Relaxed structures: Fm-3m Al(100) on I4/m Nb4N5(100)

15 cells of Al(100) on 4 of Nb4N5(100), with [011] along [001]; the film is strained by +1.3% and −2.4% in the plane and +0.8% along its normal. The learned potential PET-MAD placed the film on the substrate, for up to three pairs of terminations. DFT then relaxed up to 6 Å on each side of the interface, with the rest of the substrate held and the rest of the film rigid, and the same atoms of each slab alone.

The interface (Al90N80Nb64), relaxed in r2SCAN+rVV10:
234
Lattice="8.5503 0 0 0 13.7313 0 0 0 38.4" pbc="T T F"
N 2.142 2.17 6.857
N 6.417 2.17 6.857
N 2.142 9.036 6.857
N 6.417 9.036 6.857
Nb 0.006 2.217 7.08
Nb 4.281 2.217 7.08
Nb 0.006 9.083 7.08
Nb 4.281 9.083 7.08
N 0.006 4.155 7.463
N 4.281 4.155 7.463
N 0.006 11.021 7.463
N 4.281 11.021 7.463
Nb 2.142 4.077 7.814
Nb 6.417 4.077 7.814
Nb 2.142 10.942 7.814
Nb 6.417 10.942 7.814
N 2.142 6.172 8.161
N 6.417 6.172 8.161
N 2.142 13.037 8.161
N 6.417 13.037 8.161
Nb 0.004 6.048 8.371
Nb 4.279 6.048 8.371
Nb 0.004 12.914 8.371
Nb 4.279 12.914 8.371
Nb 2.142 1.344 8.911
Nb 6.417 1.344 8.911
N 0.006 1.389 8.902
N 4.281 1.389 8.902
Nb 2.142 8.209 8.911
Nb 6.417 8.209 8.911
N 0.006 8.255 8.902
N 4.281 8.255 8.902
N 2.139 3.418 9.626
N 6.415 3.418 9.626
N 2.139 10.284 9.626
N 6.415 10.284 9.626
N 0.003 5.466 10.265
N 4.278 5.466 10.265
N 0.003 12.331 10.265
N 4.278 12.331 10.265
Nb 2.14 5.496 10.371
Nb 6.415 5.496 10.371
Nb 2.14 12.362 10.371
Nb 6.415 12.362 10.371
N 2.138 0.649 11.028
N 6.413 0.649 11.028
Nb 0.001 0.708 11.046
Nb 4.276 0.708 11.046
N 2.138 7.515 11.028
N 6.413 7.515 11.028
Nb 0.001 7.574 11.046
Nb 4.276 7.574 11.046
Nb 2.14 2.699 11.581
Nb 6.415 2.699 11.581
Nb 2.14 9.564 11.581
Nb 6.415 9.564 11.581
N 0.001 2.772 11.726
N 4.276 2.772 11.726
N 0.001 9.638 11.726
N 4.276 9.638 11.726
Nb 0 4.917 12.32
Nb 4.275 4.917 12.32
Nb 0 11.782 12.32
Nb 4.275 11.782 12.32
N 2.138 4.756 12.405
N 6.413 4.756 12.405
N 2.138 11.622 12.405
N 6.413 11.622 12.405
N 0 0 13.041
N 4.275 0 13.041
N 0 6.866 13.041
N 4.275 6.866 13.041
N 2.138 2.109 13.676
N 6.413 2.109 13.676
N 2.138 8.975 13.676
N 6.413 8.975 13.676
Nb 0 1.949 13.761
Nb 4.275 1.949 13.761
Nb 0 8.814 13.761
Nb 4.275 8.814 13.761
N 0 4.068 14.364
N 4.275 4.068 14.364
N 0 10.934 14.364
N 4.275 10.934 14.364
Nb 6.413 4.147 14.489
Nb 2.138 4.193 14.482
Nb 2.138 11.033 14.485
Nb 6.413 10.956 14.531
Nb 4.278 6.157 15.012
Nb 8.548 6.157 15.012
Nb 0.011 13.048 15.03
Nb 4.265 13.048 15.03
N 6.413 6.222 15.144
N 2.138 13.078 15.106
N 6.413 13.088 15.134
N 2.138 6.192 15.157
Nb 2.138 1.437 15.66
Nb 2.138 8.306 15.693
N 0.006 1.379 15.831
N 4.27 1.379 15.831
Nb 6.413 1.454 15.849
N 0.001 8.198 15.823
N 4.275 8.198 15.823
Nb 6.413 8.352 15.838
N 6.413 3.439 16.44
N 2.138 10.264 16.412
N 2.138 3.371 16.454
N 6.413 10.347 16.476
N 0.014 5.598 17.15
N 4.261 5.597 17.15
Nb 2.138 12.214 17.138
N 0.01 12.361 17.116
N 4.266 12.361 17.116
Nb 2.138 5.298 17.196
Nb 6.413 5.369 17.184
Nb 6.413 12.369 17.215
Nb 4.404 0.676 17.802
Nb 8.423 0.676 17.802
N 2.138 7.533 17.852
N 6.413 7.481 17.937
Nb 4.406 7.696 17.885
Nb 8.42 7.697 17.885
N 2.138 0.673 17.951
N 6.413 0.688 17.977
Nb 6.413 9.617 18.345
Nb 6.413 2.832 18.398
Nb 2.138 2.876 18.43
Nb 2.138 9.766 18.393
N 4.281 9.602 18.546
N 8.545 9.603 18.546
N 4.283 2.623 18.902
N 8.543 2.623 18.902
Nb 4.343 4.785 19.079
Nb 8.483 4.785 19.079
Nb 0.029 11.553 19.055
Nb 4.246 11.553 19.055
N 6.413 11.633 19.144
N 6.413 4.799 19.266
N 2.138 11.78 19.299
N 2.138 4.862 19.446
Al 2.138 6.898 19.697
N 0.25 6.852 19.819
N 4.026 6.852 19.819
Al 2.138 13.655 19.778
N 0.133 13.677 19.932
N 4.143 13.676 19.932
Al 4.727 1.709 20.607
Al 8.096 1.709 20.607
Al 4.999 7.234 21.34
Al 7.827 7.234 21.34
Al 2.138 4.459 21.363
Al 2.138 9.819 21.42
Al 4.997 10.058 21.523
Al 7.83 10.058 21.523
Al 4.918 12.796 21.477
Al 7.909 12.796 21.477
Al 2.136 1.847 21.713
Al 4.98 4.321 21.769
Al 7.846 4.322 21.769
Al 6.413 0.442 23.286
Al 0.698 0.348 23.447
Al 3.578 0.348 23.446
Al 0.751 5.878 23.404
Al 3.525 5.878 23.404
Al 6.413 5.918 23.437
Al 0.714 8.571 23.394
Al 3.562 8.571 23.394
Al 0.768 11.367 23.407
Al 3.508 11.367 23.406
Al 6.413 8.613 23.469
Al 6.413 11.362 23.462
Al 0.715 3.088 23.585
Al 3.56 3.088 23.585
Al 6.413 3.057 23.576
Al 2.138 7.232 25.424
Al 4.979 7.236 25.444
Al 7.847 7.236 25.443
Al 2.138 9.96 25.429
Al 4.973 9.973 25.419
Al 7.853 9.973 25.419
Al 2.138 12.723 25.429
Al 4.997 12.723 25.428
Al 7.829 12.723 25.428
Al 2.138 1.731 25.517
Al 4.983 1.712 25.458
Al 7.843 1.712 25.459
Al 2.138 4.487 25.453
Al 4.991 4.51 25.452
Al 7.835 4.51 25.452
Al 0.713 0.36 27.432
Al 3.563 0.36 27.432
Al 6.413 0.36 27.432
Al 0.713 3.107 27.432
Al 3.563 3.107 27.432
Al 6.413 3.107 27.432
Al 0.713 5.853 27.432
Al 3.563 5.853 27.432
Al 6.413 5.853 27.432
Al 0.713 8.599 27.432
Al 3.563 8.599 27.432
Al 6.413 8.599 27.432
Al 0.713 11.346 27.432
Al 3.563 11.346 27.432
Al 6.413 11.346 27.432
Al 2.138 1.732 29.455
Al 4.988 1.732 29.455
Al 7.838 1.732 29.455
Al 2.138 4.478 29.455
Al 4.988 4.478 29.455
Al 7.838 4.478 29.455
Al 2.138 7.224 29.455
Al 4.988 7.224 29.455
Al 7.838 7.224 29.455
Al 2.138 9.97 29.455
Al 4.988 9.97 29.455
Al 7.838 9.97 29.455
Al 2.138 12.717 29.455
Al 4.988 12.717 29.455
Al 7.838 12.717 29.455
Al 0.714 0.358 31.492
Al 3.564 0.358 31.492
Al 6.414 0.358 31.492
Al 0.714 3.104 31.492
Al 3.564 3.104 31.492
Al 6.414 3.104 31.492
Al 0.714 5.851 31.492
Al 3.564 5.851 31.492
Al 6.414 5.851 31.492
Al 0.714 8.597 31.492
Al 3.564 8.597 31.492
Al 6.414 8.597 31.492
Al 0.714 11.343 31.492
Al 3.564 11.343 31.492
Al 6.414 11.343 31.492

The strained slab of Fm-3m Al(100) alone (Al90), relaxed in r2SCAN+rVV10:
90
Lattice="8.5503 0 0 0 13.7313 0 0 0 24" pbc="T T F"
Al 2.142 1.683 7.016
Al 4.992 1.683 7.016
Al 7.842 1.683 7.016
Al 2.141 4.429 7.016
Al 4.991 4.429 7.016
Al 7.841 4.429 7.016
Al 2.141 7.175 7.016
Al 4.992 7.175 7.016
Al 7.842 7.175 7.016
Al 2.141 9.921 7.016
Al 4.991 9.921 7.016
Al 7.842 9.921 7.016
Al 2.141 12.668 7.016
Al 4.991 12.668 7.016
Al 7.841 12.668 7.016
Al 0.716 0.31 9.037
Al 3.566 0.31 9.037
Al 6.417 0.31 9.037
Al 0.716 3.056 9.037
Al 3.566 3.056 9.037
Al 6.417 3.056 9.037
Al 0.716 5.802 9.037
Al 3.566 5.802 9.037
Al 6.417 5.802 9.037
Al 0.716 8.549 9.037
Al 3.566 8.548 9.037
Al 6.417 8.549 9.037
Al 0.716 11.295 9.037
Al 3.566 11.295 9.037
Al 6.417 11.295 9.037
Al 2.141 1.683 11.012
Al 4.991 1.683 11.012
Al 7.841 1.683 11.012
Al 2.141 4.429 11.012
Al 4.991 4.429 11.012
Al 7.841 4.429 11.012
Al 2.141 7.176 11.012
Al 4.991 7.176 11.012
Al 7.841 7.176 11.012
Al 2.141 9.922 11.012
Al 4.991 9.922 11.012
Al 7.841 9.922 11.012
Al 2.141 12.668 11.012
Al 4.991 12.668 11.012
Al 7.841 12.668 11.012
Al 0.716 0.31 13.012
Al 3.566 0.31 13.012
Al 6.416 0.31 13.012
Al 0.716 3.057 13.012
Al 3.566 3.057 13.012
Al 6.416 3.057 13.012
Al 0.716 5.803 13.012
Al 3.566 5.803 13.012
Al 6.416 5.803 13.012
Al 0.716 8.549 13.012
Al 3.566 8.549 13.012
Al 6.416 8.549 13.012
Al 0.716 11.295 13.012
Al 3.566 11.295 13.012
Al 6.416 11.295 13.012
Al 2.141 1.682 15.035
Al 4.991 1.682 15.035
Al 7.841 1.682 15.035
Al 2.141 4.428 15.035
Al 4.991 4.428 15.035
Al 7.841 4.428 15.035
Al 2.141 7.174 15.035
Al 4.991 7.174 15.035
Al 7.841 7.174 15.035
Al 2.141 9.92 15.035
Al 4.991 9.92 15.035
Al 7.841 9.92 15.035
Al 2.141 12.667 15.035
Al 4.991 12.667 15.035
Al 7.841 12.667 15.035
Al 0.717 0.308 17.072
Al 3.567 0.308 17.072
Al 6.417 0.308 17.072
Al 0.717 3.054 17.072
Al 3.567 3.054 17.072
Al 6.417 3.054 17.072
Al 0.717 5.801 17.072
Al 3.567 5.801 17.072
Al 6.417 5.801 17.072
Al 0.717 8.547 17.072
Al 3.567 8.547 17.072
Al 6.417 8.547 17.072
Al 0.717 11.293 17.072
Al 3.567 11.293 17.072
Al 6.417 11.293 17.072

The interface (Al90N80Nb64), relaxed in r2SCAN+rVV10:
234
Lattice="8.5503 0 0 0 13.7313 0 0 0 38.4" pbc="T T F"
N 0.006 0.243 6.761
N 4.281 0.243 6.761
N 0.006 7.109 6.761
N 4.281 7.109 6.761
N 2.14 2.215 7.377
N 6.415 2.215 7.377
N 2.14 9.081 7.377
N 6.415 9.081 7.377
Nb 0.002 2.068 7.484
Nb 4.277 2.068 7.484
Nb 0.002 8.934 7.484
Nb 4.277 8.934 7.484
N 0.005 4.16 7.79
N 4.28 4.16 7.79
N 0.005 11.026 7.79
N 4.28 11.026 7.79
Nb 2.14 4.11 8.237
Nb 6.415 4.11 8.237
Nb 2.14 10.976 8.237
Nb 6.415 10.976 8.237
Nb 0.003 6.165 8.326
Nb 4.279 6.165 8.326
Nb 0.003 13.03 8.326
Nb 4.279 13.03 8.326
N 2.14 6.191 8.712
N 6.415 6.191 8.712
N 2.14 13.057 8.712
N 6.415 13.057 8.712
N 0.003 1.345 9.337
N 4.279 1.345 9.337
N 0.003 8.21 9.337
N 4.279 8.21 9.337
Nb 2.14 1.403 9.393
Nb 6.415 1.403 9.393
Nb 2.14 8.269 9.393
Nb 6.415 8.269 9.393
N 2.138 3.462 10.032
N 6.413 3.462 10.032
N 2.138 10.327 10.032
N 6.413 10.327 10.032
N 0 5.558 10.69
N 4.276 5.558 10.69
N 0 12.424 10.69
N 4.276 12.424 10.69
Nb 2.14 5.507 10.829
Nb 6.415 5.507 10.829
Nb 2.14 12.373 10.829
Nb 6.415 12.373 10.829
N 2.137 0.639 11.499
N 6.412 0.639 11.499
Nb 0.001 0.711 11.504
Nb 4.276 0.711 11.504
N 2.137 7.505 11.499
N 6.412 7.505 11.499
Nb 0.001 7.577 11.504
Nb 4.276 7.577 11.504
Nb 2.138 2.712 11.996
Nb 6.413 2.712 11.996
Nb 2.138 9.578 11.996
Nb 6.413 9.578 11.996
N 0 2.798 12.156
N 4.275 2.798 12.156
N 0 9.663 12.156
N 4.275 9.663 12.156
N 2.138 4.756 12.845
N 6.413 4.756 12.845
Nb 0 4.917 12.759
Nb 4.275 4.917 12.759
N 2.138 11.622 12.845
N 6.413 11.622 12.845
Nb 0 11.782 12.759
Nb 4.275 11.782 12.759
N 0 0 13.48
N 4.275 0 13.48
N 0 6.866 13.48
N 4.275 6.866 13.48
N 2.138 2.109 14.115
N 6.413 2.109 14.115
N 2.138 8.975 14.115
N 6.413 8.975 14.115
Nb 0 1.949 14.2
Nb 4.275 1.949 14.2
Nb 0 8.814 14.2
Nb 4.275 8.814 14.2
N 0 4.071 14.805
N 4.275 4.083 14.796
N 0 10.941 14.818
N 4.275 10.958 14.804
Nb 2.136 4.142 14.952
Nb 6.414 4.141 14.952
Nb 2.125 10.993 14.976
Nb 6.425 10.991 14.976
Nb 0 6.141 15.413
Nb 4.275 6.172 15.428
Nb 0 13.044 15.419
Nb 4.275 13.06 15.436
N 2.137 6.226 15.581
N 6.413 6.226 15.583
N 2.141 13.072 15.614
N 6.409 13.07 15.615
Nb 2.163 1.469 16.188
Nb 6.387 1.469 16.188
Nb 2.148 8.371 16.195
Nb 6.402 8.371 16.202
N 0 1.291 16.296
N 4.275 1.313 16.319
N 0 8.179 16.256
N 4.275 8.177 16.274
N 2.163 3.423 16.904
N 6.387 3.422 16.904
N 2.135 10.334 16.918
N 6.415 10.336 16.919
Nb 2.134 5.385 17.617
Nb 6.416 5.382 17.618
N 0 5.549 17.558
N 4.275 5.567 17.579
N 0 12.446 17.58
N 4.275 12.458 17.607
Nb 2.142 12.288 17.688
Nb 6.409 12.29 17.689
N 2.193 0.686 18.227
N 6.357 0.686 18.227
N 2.156 7.505 18.243
Nb 8.546 7.666 18.233
N 6.394 7.501 18.251
Nb 4.28 7.652 18.325
Nb -0.001 0.689 18.506
Nb 4.274 0.647 18.715
Nb 2.112 2.777 18.846
Nb 6.439 2.775 18.847
Nb 2.012 9.551 18.815
Nb 6.536 9.551 18.816
N 0 2.711 18.916
N 0.001 9.676 18.907
N 4.274 9.579 19.018
N 4.275 2.695 19.381
Nb 0.001 4.616 19.44
Nb 4.274 4.744 19.49
Nb 4.276 11.623 19.61
N 2.128 4.86 19.702
N 6.422 4.857 19.702
N 2.124 11.538 19.722
N 6.427 11.539 19.723
Nb 0 11.928 19.656
Al 4.273 9.076 20.922
Al 1.402 0.167 21.283
Al 7.147 0.166 21.284
Al 4.276 2.532 21.366
Al 4.276 6.583 21.441
Al 1.624 5.575 21.466
Al 6.926 5.574 21.465
Al 4.274 13.668 21.511
Al 1.596 8.266 21.575
Al 6.952 8.265 21.575
Al 1.733 10.981 21.56
Al 6.818 10.98 21.56
Al 1.417 2.797 21.722
Al 7.134 2.797 21.722
Al 4.276 11.191 22.294
Al 0 12.384 23.282
Al 0 4.241 23.549
Al 2.901 4.194 23.514
Al 5.65 4.193 23.514
Al 0 6.931 23.523
Al 0 9.674 23.47
Al 0 1.368 23.55
Al 5.681 1.45 23.581
Al 2.87 1.45 23.581
Al 2.848 6.918 23.664
Al 5.702 6.918 23.664
Al 2.805 9.6 23.716
Al 5.745 9.6 23.717
Al 2.676 12.556 23.665
Al 5.875 12.556 23.665
Al 1.423 2.841 25.534
Al 7.128 2.841 25.534
Al 1.393 0.102 25.599
Al 4.276 0.087 25.589
Al 7.158 0.102 25.599
Al 4.275 2.827 25.562
Al 1.427 5.553 25.565
Al 4.275 5.552 25.601
Al 7.123 5.553 25.565
Al 1.388 8.29 25.61
Al 4.275 8.301 25.617
Al 7.163 8.29 25.61
Al 1.388 11.063 25.554
Al 4.275 11.091 25.562
Al 7.162 11.063 25.554
Al 0 1.451 27.579
Al 2.85 1.451 27.579
Al 5.7 1.451 27.579
Al 0 4.197 27.579
Al 2.85 4.197 27.579
Al 5.7 4.197 27.579
Al 0 6.943 27.579
Al 2.85 6.943 27.579
Al 5.7 6.943 27.579
Al 0 9.69 27.579
Al 2.85 9.69 27.579
Al 5.7 9.69 27.579
Al 0 12.436 27.579
Al 2.85 12.436 27.579
Al 5.7 12.436 27.579
Al 1.425 0.076 29.602
Al 4.275 0.076 29.602
Al 7.125 0.076 29.602
Al 1.425 2.822 29.602
Al 4.275 2.822 29.602
Al 7.125 2.822 29.602
Al 1.425 5.568 29.602
Al 4.275 5.568 29.602
Al 7.125 5.568 29.602
Al 1.425 8.315 29.602
Al 4.275 8.315 29.602
Al 7.125 8.315 29.602
Al 1.425 11.061 29.602
Al 4.275 11.061 29.602
Al 7.125 11.061 29.602
Al 0.001 1.449 31.639
Al 2.851 1.449 31.639
Al 5.701 1.449 31.639
Al 0.001 4.195 31.639
Al 2.851 4.195 31.639
Al 5.701 4.195 31.639
Al 0.001 6.941 31.639
Al 2.851 6.941 31.639
Al 5.701 6.941 31.639
Al 0.001 9.687 31.639
Al 2.851 9.687 31.639
Al 5.701 9.687 31.639
Al 0.001 12.434 31.639
Al 2.851 12.434 31.639
Al 5.701 12.434 31.639

The interface (Al90N80Nb64), relaxed in r2SCAN+rVV10:
234
Lattice="8.5503 0 0 0 13.7313 0 0 0 38.4" pbc="T T F"
N 2.138 6.238 6.654
N 6.413 6.238 6.654
N 2.138 13.103 6.654
N 6.413 13.103 6.654
Nb 0.003 6.29 6.865
Nb 4.278 6.29 6.865
Nb 0.003 13.156 6.865
Nb 4.278 13.156 6.865
N 4.274 1.339 7.322
N 8.549 1.339 7.322
N 4.274 8.204 7.322
N 8.549 8.204 7.322
Nb 2.134 1.422 7.528
Nb 6.409 1.422 7.528
Nb 2.134 8.287 7.528
Nb 6.409 8.287 7.528
N 2.138 3.395 7.998
N 6.413 3.395 7.998
N 2.138 10.261 7.998
N 6.413 10.261 7.998
Nb 2.137 5.21 8.595
Nb 6.413 5.21 8.595
Nb 2.137 12.076 8.595
Nb 6.413 12.076 8.595
N 0.001 5.497 8.666
N 4.276 5.497 8.666
N 0.001 12.363 8.666
N 4.276 12.363 8.666
N 2.138 0.629 9.383
N 6.413 0.629 9.383
N 2.138 7.494 9.383
N 6.413 7.494 9.383
Nb 0.001 0.752 9.494
Nb 4.276 0.752 9.494
Nb 0.001 7.618 9.494
Nb 4.276 7.618 9.494
Nb 2.14 2.722 10.065
Nb 6.416 2.722 10.065
Nb 2.14 9.588 10.065
Nb 6.416 9.588 10.065
N 0.001 2.795 10.168
N 4.276 2.795 10.168
N 0.001 9.661 10.168
N 4.276 9.661 10.168
Nb 4.274 4.924 10.741
Nb 8.549 4.924 10.741
Nb 4.274 11.79 10.741
Nb 8.549 11.79 10.741
N 2.138 4.788 10.762
N 6.413 4.788 10.762
N 2.138 11.654 10.762
N 6.413 11.654 10.762
N 4.272 0.005 11.481
N 8.547 0.005 11.481
N 4.272 6.871 11.481
N 8.547 6.871 11.481
N 2.138 2.109 12.104
N 6.413 2.109 12.104
N 2.138 8.975 12.104
N 6.413 8.975 12.104
Nb 0 1.949 12.189
Nb 4.275 1.949 12.189
Nb 0 8.814 12.189
Nb 4.275 8.814 12.189
N 0 4.068 12.792
N 4.275 4.068 12.792
N 0 10.934 12.792
N 4.275 10.934 12.792
Nb 2.138 4.154 12.953
Nb 6.413 4.154 12.953
Nb 2.138 11.019 12.953
Nb 6.413 11.019 12.953
Nb 0 6.145 13.417
Nb 4.275 6.145 13.417
Nb 0 13.01 13.417
Nb 4.275 13.01 13.417
N 2.138 6.231 13.578
N 6.413 6.231 13.578
N 2.138 13.096 13.578
N 6.413 13.096 13.578
Nb 2.138 1.484 14.18
Nb 6.413 1.484 14.18
Nb 2.138 8.35 14.18
Nb 6.413 8.35 14.18
N 0 1.323 14.266
N 4.275 1.323 14.266
N 0 8.189 14.266
N 4.275 8.189 14.266
N 2.138 3.419 14.898
N 6.413 3.424 14.895
N 2.138 10.268 14.933
N 6.413 10.295 14.888
Nb 2.137 5.36 15.594
Nb 6.413 5.373 15.588
N 4.279 5.514 15.604
N 8.546 5.514 15.603
Nb 2.138 12.201 15.599
Nb 6.413 12.251 15.604
N 0.004 12.38 15.585
N 4.271 12.38 15.585
N 2.138 0.659 16.202
N 6.413 0.655 16.194
N 2.138 7.52 16.216
N 6.413 7.518 16.195
Nb 4.286 0.707 16.396
Nb 8.54 0.707 16.396
Nb 0.014 7.572 16.407
Nb 4.261 7.572 16.407
Nb 2.137 2.687 16.901
Nb 6.414 2.679 16.91
Nb 6.413 9.551 16.863
N 0.023 2.81 16.992
N 4.253 2.809 16.993
Nb 2.138 9.513 17.008
N 4.292 9.666 17.049
N 8.534 9.666 17.049
N 2.138 4.765 17.684
N 6.413 4.786 17.685
N 2.138 11.627 17.722
N 6.413 11.608 17.715
Nb 4.29 11.948 17.733
Nb 8.537 11.947 17.733
Nb 4.283 5.066 17.755
Nb 8.544 5.066 17.754
N 4.289 6.847 18.416
N 8.537 6.846 18.417
N 4.303 13.721 18.406
N 8.524 13.72 18.406
Nb 4.428 1.92 18.934
Nb 8.4 1.919 18.933
N 6.413 8.912 18.912
N 2.138 2.034 18.975
N 6.414 2.056 19.046
Nb 0.031 8.775 18.992
Nb 4.245 8.776 18.992
N 2.138 8.811 19.189
Nb 2.139 4.032 19.627
Nb 6.413 10.772 19.615
N 0.05 4.067 19.702
N 4.227 4.067 19.702
Nb 6.413 4.179 19.657
Nb 2.138 10.983 19.66
N 4.285 10.987 19.691
N 8.541 10.987 19.692
Al 2.139 1.326 20.686
Al 2.139 8.53 21.168
Al 5.064 6.139 21.543
Al 7.771 6.139 21.541
Al 4.552 11.61 21.518
Al 8.276 11.611 21.519
Al 4.647 3.373 21.569
Al 8.184 3.373 21.568
Al 4.709 0.62 21.699
Al 8.121 0.62 21.7
Al 2.139 12.747 21.749
Al 2.141 5.963 21.82
Al 4.964 8.826 21.816
Al 7.868 8.826 21.817
Al 2.14 3.367 22.316
Al 6.416 12.964 23.549
Al 6.416 1.976 23.582
Al 6.417 4.678 23.571
Al 0.774 10.229 23.649
Al 6.417 10.307 23.617
Al 6.417 7.441 23.706
Al 0.741 7.501 23.718
Al 3.542 7.5 23.718
Al 3.51 10.229 23.65
Al 0.594 4.814 23.795
Al 3.689 4.814 23.795
Al 0.663 1.937 23.876
Al 3.619 1.937 23.875
Al 0.685 12.968 23.887
Al 3.597 12.968 23.886
Al 5.051 0.596 25.744
Al 7.782 0.596 25.744
Al 2.142 3.393 25.728
Al 5.024 3.358 25.712
Al 7.809 3.358 25.712
Al 2.142 6.124 25.736
Al 5.016 6.136 25.723
Al 7.817 6.136 25.722
Al 2.142 8.854 25.702
Al 4.996 8.884 25.682
Al 7.838 8.885 25.682
Al 5.013 11.592 25.707
Al 7.82 11.591 25.707
Al 2.142 0.62 25.782
Al 2.142 11.581 25.759
Al 0.717 1.994 27.718
Al 3.567 1.994 27.718
Al 6.417 1.994 27.718
Al 0.717 4.741 27.718
Al 3.567 4.741 27.718
Al 6.417 4.741 27.718
Al 0.717 7.487 27.718
Al 3.567 7.487 27.718
Al 6.417 7.487 27.718
Al 0.717 10.233 27.718
Al 3.567 10.233 27.718
Al 6.417 10.233 27.718
Al 0.717 12.979 27.718
Al 3.567 12.979 27.718
Al 6.417 12.979 27.718
Al 2.142 0.619 29.741
Al 4.992 0.619 29.741
Al 7.842 0.619 29.741
Al 2.142 3.366 29.741
Al 4.992 3.366 29.741
Al 7.842 3.366 29.741
Al 2.142 6.112 29.741
Al 4.992 6.112 29.741
Al 7.842 6.112 29.741
Al 2.142 8.858 29.741
Al 4.992 8.858 29.741
Al 7.842 8.858 29.741
Al 2.142 11.604 29.741
Al 4.992 11.604 29.741
Al 7.842 11.604 29.741
Al 0.717 1.992 31.778
Al 3.567 1.992 31.778
Al 6.417 1.992 31.778
Al 0.717 4.739 31.778
Al 3.567 4.739 31.778
Al 6.417 4.739 31.778
Al 0.717 7.485 31.778
Al 3.567 7.485 31.778
Al 6.417 7.485 31.778
Al 0.717 10.231 31.778
Al 3.567 10.231 31.778
Al 6.417 10.231 31.778
Al 0.717 12.977 31.778
Al 3.567 12.977 31.778
Al 6.417 12.977 31.778
